Relaxed point defects in Al2TiO5 (Cmcm)

Each is one defect in a periodic cell, named by the atoms that it adds and removes. Nearby atoms may have rearranged, and its site needn't be the most stable one. Unless it was free, the lattice is the bulk crystal's, which may come from another functional.

Zr in place of one Ti atom (Al24O60Ti11Zr, charge +2), loosely relaxed in r2SCAN:
96
Lattice="3.5921 -9.347 0 8.9803 4.6735 0 3.5921 0 9.6707" pbc="T T T"
Al 3.598 -8.057 0.515
Al 1.73 -3.402 0.496
Al 5.459 -3.373 0.471
Al 9.009 -3.349 0.506
O 5.367 -7.562 0.65
O 7.22 -2.916 0.607
O 10.798 -2.929 0.619
O 3.59 -2.845 0.553
Al 7.157 1.304 0.561
Al 3.581 1.475 0.593
O 8.953 1.738 0.591
O 5.383 1.794 0.662
O 5.296 -5.059 1.096
O 9.014 -5.054 1.115
O 7.174 -0.427 1.15
O 10.828 -0.425 1.112
O 9.001 4.238 1.099
O 3.59 -0.076 1.654
O 7.173 -6.936 2.414
Ti 5.331 -6.335 2.41
Ti 9.014 -6.331 2.411
O 5.488 -2.609 2.423
O 9.002 -2.468 2.419
O 12.562 -2.494 2.414
Zr 3.589 -1.98 2.419
Ti 7.235 -1.733 2.427
Ti 10.799 -1.72 2.421
O 10.674 2.042 2.415
O 7.192 2.183 2.405
Ti 8.94 2.935 2.414
O 3.583 -0.075 3.172
O 5.317 -5.056 3.718
O 9.039 -5.064 3.716
O 12.576 -5.11 3.696
O 7.168 -0.427 3.739
O 10.81 -0.408 3.716
Al 7.184 -7.875 4.234
O 5.379 -7.56 4.167
O 7.219 -2.924 4.236
O 10.793 -2.913 4.194
O 8.94 1.743 4.244
O 5.399 1.781 4.177
Al 5.454 -3.372 4.346
Al 9.014 -3.351 4.299
Al 12.577 -3.372 4.281
O 3.58 -2.842 4.286
Al 7.163 1.293 4.334
Al 10.697 1.283 4.363
Al 5.372 -6.005 5.372
Al 9 -5.989 5.374
Al 7.203 -1.339 5.38
Al 10.8 -1.323 5.376
Al 8.955 3.351 5.388
O 10.767 -6.461 5.541
O 7.191 -6.413 5.46
O 5.383 -1.764 5.494
O 9.006 -1.751 5.486
O 12.576 -1.756 5.49
O 10.756 2.915 5.507
Al 3.575 -1.41 5.636
O 3.588 0.369 5.736
O 12.565 -4.268 5.945
O 5.406 -4.284 5.974
O 9.012 -4.271 5.96
O 10.763 0.396 5.993
O 7.167 0.365 6.052
Ti 7.181 -7.673 7.196
O 5.409 -6.912 7.211
O 8.972 -6.924 7.249
Ti 9.039 -2.97 7.215
Ti 12.584 -2.959 7.233
O 7.194 -2.232 7.218
Ti 5.391 -3.005 7.256
O 3.585 -2.25 7.286
O 10.792 -2.2 7.262
Ti 7.167 1.685 7.307
Ti 10.72 1.687 7.301
O 8.948 2.44 7.284
O 7.193 -8.985 8.458
O 5.402 -4.294 8.53
O 8.998 -4.27 8.511
O 12.579 -4.261 8.519
O 10.74 0.396 8.57
O 7.177 0.375 8.764
Al 7.193 -1.403 8.875
O 7.182 -6.471 8.956
O 10.759 -6.41 9.034
O 5.393 -1.769 9.007
O 8.988 -1.755 9.024
O 12.6 -1.747 9.012
O 10.761 2.919 9.009
Al 8.946 -5.99 9.107
Al 12.574 -5.969 9.129
Al 14.39 -1.351 9.121
Al 10.802 -1.328 9.133
Al 12.558 3.327 9.128

Zr in place of one Ti atom (Al48O120Ti23Zr), loosely relaxed in r2SCAN:
192
Lattice="0 9.347 9.6707 0 9.347 -9.6707 -10.7763 9.347 0" pbc="T T T"
O -1.801 11.092 -9.023
O -7.188 15.771 -9.031
O 0 8.926 -8.534
O -5.397 13.597 -8.542
Ti -0.001 7.614 -7.252
O -3.6 11.536 -7.252
O -0.001 11.542 -7.252
Ti -5.4 12.286 -7.252
Ti -1.805 12.288 -7.252
O -8.981 16.208 -7.252
O -5.397 16.196 -7.252
Ti -7.19 16.962 -7.252
O -3.597 8.925 -5.964
O 0 8.926 -5.971
O -8.981 13.605 -5.964
O -5.397 13.598 -5.963
O -1.805 13.594 -5.957
O -7.181 18.272 -5.964
O -0.001 6.426 -5.475
O -5.396 11.091 -5.478
O -1.801 11.092 -5.481
O -7.188 15.771 -5.474
O -3.61 15.768 -5.45
O -8.978 20.439 -5.481
Al -3.599 10.654 -5.377
Al -0.001 10.657 -5.391
Al -8.983 15.331 -5.377
Al -5.399 15.324 -5.365
Al -3.591 8.033 -4.293
Al -0.001 8.038 -4.298
Al -8.977 12.711 -4.292
Al -5.393 12.701 -4.295
Al -1.805 12.697 -4.294
Al -7.187 17.38 -4.293
Al -3.599 17.377 -4.29
Al -8.974 22.044 -4.294
O -1.796 7.595 -4.194
O -7.185 12.264 -4.188
O -3.6 12.26 -4.199
O -0.001 12.271 -4.21
O -8.982 16.941 -4.194
O -5.396 16.941 -4.187
O -3.593 9.76 -3.707
O -0.002 9.771 -3.73
O -8.98 14.438 -3.71
O -5.4 14.429 -3.702
O -1.821 14.422 -3.691
O -7.187 19.107 -3.707
Ti -1.801 6.399 -2.422
O -3.595 7.15 -2.419
O -0.002 7.158 -2.424
Ti -7.185 11.07 -2.416
Ti -3.595 11.071 -2.418
Ti -0.002 11.091 -2.446
O -8.977 11.834 -2.407
O -5.39 11.82 -2.417
O -1.803 11.834 -2.428
Ti -8.978 15.746 -2.422
Ti -5.39 15.743 -2.417
Ti -1.801 15.746 -2.411
O -7.185 16.498 -2.419
O -3.594 16.498 -2.416
Ti -7.185 20.417 -2.418
O -8.977 21.181 -2.427
O -0.002 9.774 -1.191
O -1.821 5.075 -1.142
O -7.186 9.76 -1.127
O -3.593 9.759 -1.127
O -8.959 14.422 -1.143
O -5.38 14.428 -1.132
O -1.8 14.439 -1.123
O -7.187 19.106 -1.127
O -3.593 19.107 -1.127
O -8.98 23.785 -1.124
O -0.001 12.28 -0.656
O -0.001 2.924 -0.624
O -5.396 7.593 -0.647
O -1.802 7.587 -0.648
Al -0.001 8.049 -0.586
O -7.179 12.259 -0.635
O -3.594 12.264 -0.646
O -8.978 16.934 -0.648
O -5.383 16.941 -0.647
O -1.796 16.942 -0.64
O -7.184 21.611 -0.646
Al -1.805 3.35 -0.539
Al -7.187 8.033 -0.541
Al -3.599 8.03 -0.544
Al -8.974 12.697 -0.54
Al -5.386 12.7 -0.54
Al -1.802 12.711 -0.542
Al -7.18 17.377 -0.544
Al -3.591 17.38 -0.541
Al -0.001 17.385 -0.536
Al -5.393 22.047 -0.54
Al -8.977 22.057 -0.542
Al -5.399 5.976 0.531
Al -1.822 5.962 0.512
Al -7.18 10.654 0.544
Al -3.586 10.652 0.542
Al -0.001 10.683 0.489
Al -8.957 15.309 0.511
Al -5.379 15.323 0.53
Al -1.796 15.332 0.544
Al -7.193 19.999 0.542
Al -3.599 20.001 0.543
Al -8.982 24.678 0.543
Al -0.001 1.311 0.557
O -3.611 6.42 0.615
O -0.001 6.391 0.578
O -8.978 11.091 0.647
O -5.383 11.091 0.644
O -1.795 11.111 0.627
O -7.168 15.767 0.615
O -3.59 15.772 0.64
O -0.001 15.773 0.641
O -5.396 20.438 0.644
O -8.984 20.457 0.627
O -0.003 8.987 1.043
O -1.806 4.246 1.124
O -7.181 8.925 1.131
O -3.58 8.917 1.13
O -8.972 13.593 1.123
O -5.38 13.597 1.128
O -1.797 13.606 1.13
O -7.197 18.264 1.131
O -3.597 18.272 1.13
O -8.981 22.952 1.13
O -1.876 6.767 2.417
Ti -3.621 7.598 2.418
O -7.178 11.536 2.418
O -3.584 11.528 2.418
O -0.001 11.552 2.417
Ti -8.973 12.289 2.419
Ti -5.378 12.287 2.418
Ti -1.786 12.293 2.418
O -8.901 16.112 2.417
O -5.381 16.195 2.418
O -1.797 16.209 2.418
Zr -10.775 16.931 2.419
Ti -7.158 16.944 2.418
Ti -3.589 16.962 2.418
O -7.195 20.875 2.418
Ti -8.992 21.64 2.418
O -3.579 8.918 3.706
O -8.972 13.594 3.714
O -5.38 13.598 3.708
O -1.796 13.606 3.707
O -7.198 18.264 3.706
O -0.001 8.987 3.795
O -5.383 11.091 4.193
O -1.795 11.111 4.209
O -7.168 15.766 4.222
O -3.59 15.772 4.197
O -8.984 20.458 4.21
Al -1.821 5.962 4.327
O -0.001 6.392 4.259
Al -7.18 10.654 4.293
Al -3.586 10.652 4.294
Al -0.001 10.683 4.349
Al -8.957 15.309 4.328
Al -5.379 15.323 4.307
Al -1.796 15.332 4.294
Al -7.193 19.999 4.294
Al -0.001 8.049 5.424
Al -5.386 12.701 5.376
Al -1.802 12.711 5.379
Al -7.179 17.377 5.381
O -1.802 7.587 5.486
O -7.179 12.259 5.472
O -3.594 12.264 5.483
O -0.001 12.28 5.493
O -8.977 16.934 5.486
O -5.383 16.941 5.484
O -3.592 9.759 5.964
O -0.003 9.774 6.029
O -8.958 14.422 5.98
O -5.38 14.428 5.969
O -1.8 14.438 5.961
O -7.187 19.106 5.964
O -0.002 7.158 7.261
Ti -3.594 11.071 7.254
Ti -0.002 11.091 7.284
O -5.389 11.821 7.254
O -1.803 11.835 7.264
Ti -8.978 15.746 7.26
Ti -5.39 15.743 7.254
O -7.185 16.498 7.256
O -5.399 14.428 8.539
O -0.002 9.772 8.567
O -3.6 12.259 9.036
O -8.982 16.941 9.031
